Relaxed crystal structures

Hg3Se2F2 (I213), relaxed in r2SCAN:
{"group": "I2_13", "cell": {"a": 8.448}, "sites": [["Hg", "12b", 0.3348, 0, 0.25], ["Se", "8a", 0.2911, 0.2911, 0.2911], ["F", "8a", 0.0151, 0.0151, 0.0151]]}

K2Pb2S3 (C2/c), relaxed in r2SCAN:
{"group": "C2/c", "cell": {"a": 14.588, "b": 8.723, "c": 7.876, "beta": 109.76}, "sites": [["K", "8f", 0.1247, 0.108, 0.9962], ["Pb", "8f", 0.1362, 0.6247, 0.9382], ["S", "4e", 0, 0.1716, 0.25], ["S", "8f", 0.2744, 0.3132, 0.2923]]}

K2Pb2S3 (P2/c), relaxed in r2SCAN:
{"group": "P2/c", "cell": {"a": 7.459, "b": 9.32, "c": 7.387, "beta": 113.75}, "sites": [["K", "4g", 0.2533, 0.1025, 0.005], ["Pb", "4g", 0.2773, 0.6434, 0.9647], ["S", "2e", 0, 0.153, 0.25], ["S", "2f", 0.5, 0.3633, 0.25], ["S", "2f", 0.5, 0.8267, 0.25]]}

K2Pb2S3 (I213), relaxed in PBEsol:
{"group": "I2_13", "cell": {"a": 9.473}, "sites": [["S", "12b", 0.3363, 0, 0.25], ["Pb", "8a", 0.275, 0.275, 0.275], ["K", "8a", 0.0505, 0.0505, 0.0505]]}
